Relaxed structures from a DFT study of CH2CHC adsorbed on Si-terminated TiSi(210) (axes b < c < a)

They can include metastable forms and reference structures, such as a clean host or a free molecule. Learned potentials proposed many of the starting structures, and made any amorphous part.

A slab (C3H3Si32Ti32), relaxed in rev-vdW-DF2 with the first 36 atoms held:
70
Lattice="10.9641 0 0 -4.5495 8.8918 0 0 0 25" pbc="T T F"
Si -0.157 1.901 6
Si 4.657 3.206 6
Si -2.432 6.347 6
Si 2.382 7.652 6
Ti 2.087 3.151 6.142
Ti 6.984 4.295 6.142
Ti -0.188 7.597 6.142
Ti 4.709 8.741 6.142
Ti 1.447 0.019 6.636
Ti 6.344 1.162 6.636
Ti -0.828 4.465 6.636
Ti 4.069 5.608 6.636
Si 3.774 1.107 6.778
Si 8.588 2.413 6.778
Si 1.499 5.553 6.778
Si 6.313 6.859 6.778
Si 8.401 0.67 8.426
Si 2.251 1.975 8.426
Si 6.126 5.116 8.426
Si -0.024 6.421 8.426
Ti -0.319 1.92 8.568
Ti 4.578 3.064 8.568
Ti -2.594 6.366 8.568
Ti 2.303 7.51 8.568
Ti 7.73 3.234 9.062
Ti 1.663 4.377 9.062
Ti 5.455 7.68 9.062
Ti -0.612 8.823 9.062
Si 6.182 1.181 9.204
Si -0.907 4.322 9.204
Si 3.907 5.627 9.204
Si -3.182 8.768 9.204
Si -0.155 0.744 10.852
Si 3.72 3.885 10.852
Si -2.43 5.19 10.852
Si 1.445 8.331 10.852
Ti 8.232 0.708 11.032
Ti 2.174 1.822 11.031
Ti 5.958 5.138 11.031
Ti -0.106 6.272 11.044
Ti 5.328 2.003 11.512
Ti -0.751 3.139 11.511
Ti 3.048 6.442 11.5
Ti -3.016 7.572 11.505
Si 1.514 4.351 11.624
Si 5.351 7.584 11.607
Si -0.758 8.796 11.625
Si 7.625 3.132 11.661
Ti -2.513 5.11 13.338
Ti -0.237 0.664 13.427
Ti 3.601 3.934 13.35
Si 3.871 8.338 13.409
Ti 1.295 8.365 13.353
Si 1.345 2.747 13.479
Si 6.158 3.939 13.507
Si -0.974 7.178 13.531
Ti 2.948 0.836 13.773
Ti 0.692 5.308 13.774
Ti 5.595 6.365 13.756
Ti 7.841 1.912 13.917
Si 5.212 1.856 14.193
Si -0.89 3.298 14.219
Si 2.978 6.298 14.192
Si -3.214 7.644 14.196
C 9.71 1.601 14.981
C 8.745 1.329 15.989
H 7.807 3.269 16.187
H 8.671 0.289 16.338
C 7.708 2.188 16.329
H 6.903 1.859 16.986

A slab (C3H3Si32Ti32), relaxed in rev-vdW-DF2 with the first 36 atoms held:
70
Lattice="10.9641 0 0 -4.5495 8.8918 0 0 0 25" pbc="T T F"
Si -0.157 1.901 6
Si 4.657 3.206 6
Si -2.432 6.347 6
Si 2.382 7.652 6
Ti 2.087 3.151 6.142
Ti 6.984 4.295 6.142
Ti -0.188 7.597 6.142
Ti 4.709 8.741 6.142
Ti 1.447 0.019 6.636
Ti 6.344 1.162 6.636
Ti -0.828 4.465 6.636
Ti 4.069 5.608 6.636
Si 3.774 1.107 6.778
Si 8.588 2.413 6.778
Si 1.499 5.553 6.778
Si 6.313 6.859 6.778
Si 8.401 0.67 8.426
Si 2.251 1.975 8.426
Si 6.126 5.116 8.426
Si -0.024 6.421 8.426
Ti -0.319 1.92 8.568
Ti 4.578 3.064 8.568
Ti -2.594 6.366 8.568
Ti 2.303 7.51 8.568
Ti 7.73 3.234 9.062
Ti 1.663 4.377 9.062
Ti 5.455 7.68 9.062
Ti -0.612 8.823 9.062
Si 6.182 1.181 9.204
Si -0.907 4.322 9.204
Si 3.907 5.627 9.204
Si -3.182 8.768 9.204
Si -0.155 0.744 10.852
Si 3.72 3.885 10.852
Si -2.43 5.19 10.852
Si 1.445 8.331 10.852
Ti 8.238 0.701 11.034
Ti 2.174 1.817 11.023
Ti 5.958 5.129 11.034
Ti -0.111 6.28 11.037
Ti 5.313 1.996 11.508
Ti -0.757 3.143 11.507
Ti 3.056 6.447 11.506
Ti -3.01 7.578 11.485
Si 7.618 3.121 11.643
Si 1.512 4.377 11.59
Si 5.364 7.579 11.613
Si -0.763 8.806 11.66
Ti 3.603 3.935 13.345
Ti -2.495 5.061 13.329
Si 1.328 2.797 13.361
Si 3.897 8.334 13.436
Ti 1.322 8.363 13.359
Ti -0.157 0.63 13.49
Si 6.175 3.899 13.529
Si -0.952 7.169 13.524
Ti 5.579 6.327 13.746
Ti 2.847 0.815 13.843
Ti 0.71 5.304 13.767
Ti 7.913 1.91 13.876
Si -3.204 7.486 14.101
Si 5.198 1.818 14.194
Si -0.864 3.309 14.232
Si 2.984 6.292 14.199
C 9.585 1.661 15.041
C 10.478 0.853 15.775
C 0.93 1.039 15.778
H 1.304 2.07 15.836
H 5.531 8.853 16.279
H 1.507 0.318 16.369

A slab (C3H3Si32Ti32), relaxed in rev-vdW-DF2 with the first 36 atoms held:
70
Lattice="10.9641 0 0 -4.5495 8.8918 0 0 0 25" pbc="T T F"
Si -0.157 1.901 6
Si 4.657 3.206 6
Si -2.432 6.347 6
Si 2.382 7.652 6
Ti 2.087 3.151 6.142
Ti 6.984 4.295 6.142
Ti -0.188 7.597 6.142
Ti 4.709 8.741 6.142
Ti 1.447 0.019 6.636
Ti 6.344 1.162 6.636
Ti -0.828 4.465 6.636
Ti 4.069 5.608 6.636
Si 3.774 1.107 6.778
Si 8.588 2.413 6.778
Si 1.499 5.553 6.778
Si 6.313 6.859 6.778
Si 8.401 0.67 8.426
Si 2.251 1.975 8.426
Si 6.126 5.116 8.426
Si -0.024 6.421 8.426
Ti -0.319 1.92 8.568
Ti 4.578 3.064 8.568
Ti -2.594 6.366 8.568
Ti 2.303 7.51 8.568
Ti 7.73 3.234 9.062
Ti 1.663 4.377 9.062
Ti 5.455 7.68 9.062
Ti -0.612 8.823 9.062
Si 6.182 1.181 9.204
Si -0.907 4.322 9.204
Si 3.907 5.627 9.204
Si -3.182 8.768 9.204
Si -0.155 0.744 10.852
Si 3.72 3.885 10.852
Si -2.43 5.19 10.852
Si 1.445 8.331 10.852
Ti 8.23 0.695 11.038
Ti 2.175 1.821 11.029
Ti 5.943 5.142 11.043
Ti -0.099 6.273 11.041
Ti 5.325 1.998 11.492
Ti -0.748 3.143 11.51
Ti 3.05 6.447 11.515
Ti -3.016 7.592 11.516
Si 7.629 3.132 11.612
Si 1.514 4.354 11.618
Si 5.357 7.577 11.65
Si -0.752 8.8 11.621
Ti -2.462 5.089 13.349
Ti -0.207 0.658 13.351
Si 6.217 3.908 13.433
Ti 3.583 3.962 13.411
Ti 1.315 8.421 13.36
Si 1.3 2.732 13.506
Si -0.953 7.198 13.524
Si 3.915 8.411 13.47
Ti 2.945 0.84 13.761
Ti 7.861 1.917 13.776
Ti 0.621 5.264 13.752
Ti 5.609 6.381 13.911
Si 5.243 1.873 14.19
Si -0.941 3.182 14.194
Si 2.864 6.385 14.202
Si -3.18 7.671 14.19
C 4.123 5.184 14.97
C 5.074 5.45 15.994
H 4.805 7.584 16.227
H 5.68 4.601 16.344
C 5.463 6.724 16.376
H 6.316 6.868 17.041

A slab (C3H3Si32Ti32), relaxed in rev-vdW-DF2 with the first 36 atoms held:
70
Lattice="10.9641 0 0 -4.5495 8.8918 0 0 0 25" pbc="T T F"
Si -0.157 1.901 6
Si 4.657 3.206 6
Si -2.432 6.347 6
Si 2.382 7.652 6
Ti 2.087 3.151 6.142
Ti 6.984 4.295 6.142
Ti -0.188 7.597 6.142
Ti 4.709 8.741 6.142
Ti 1.447 0.019 6.636
Ti 6.344 1.162 6.636
Ti -0.828 4.465 6.636
Ti 4.069 5.608 6.636
Si 3.774 1.107 6.778
Si 8.588 2.413 6.778
Si 1.499 5.553 6.778
Si 6.313 6.859 6.778
Si 8.401 0.67 8.426
Si 2.251 1.975 8.426
Si 6.126 5.116 8.426
Si -0.024 6.421 8.426
Ti -0.319 1.92 8.568
Ti 4.578 3.064 8.568
Ti -2.594 6.366 8.568
Ti 2.303 7.51 8.568
Ti 7.73 3.234 9.062
Ti 1.663 4.377 9.062
Ti 5.455 7.68 9.062
Ti -0.612 8.823 9.062
Si 6.182 1.181 9.204
Si -0.907 4.322 9.204
Si 3.907 5.627 9.204
Si -3.182 8.768 9.204
Si -0.155 0.744 10.852
Si 3.72 3.885 10.852
Si -2.43 5.19 10.852
Si 1.445 8.331 10.852
Ti 8.215 0.693 11.033
Ti 2.176 1.82 11.035
Ti 5.952 5.144 11.031
Ti -0.088 6.258 11.021
Ti 5.326 2.012 11.49
Ti -0.736 3.14 11.504
Ti 3.039 6.437 11.492
Ti -3.036 7.589 11.496
Si 7.638 3.128 11.627
Si 1.523 4.33 11.619
Si 5.337 7.578 11.611
Si -0.765 8.802 11.632
Ti -0.192 0.604 13.353
Ti 3.574 3.983 13.354
Si 6.199 4.006 13.445
Ti -2.468 5.052 13.355
Si -1.008 7.095 13.42
Si 3.904 8.351 13.438
Si 1.343 2.693 13.532
Ti 1.194 8.413 13.51
Ti 0.657 5.234 13.749
Ti 2.994 0.75 13.845
Ti 5.56 6.376 13.781
Ti 7.836 1.913 13.855
Si 5.165 2.031 14.118
Si -0.901 3.161 14.192
Si 2.926 6.311 14.176
Si -3.204 7.585 14.185
C 6.497 1.018 15.074
C -0.057 8.564 15.597
H 3.818 0.558 15.789
C 1.34 8.855 15.777
H -0.45 7.669 16.093
H 1.944 8.183 16.399
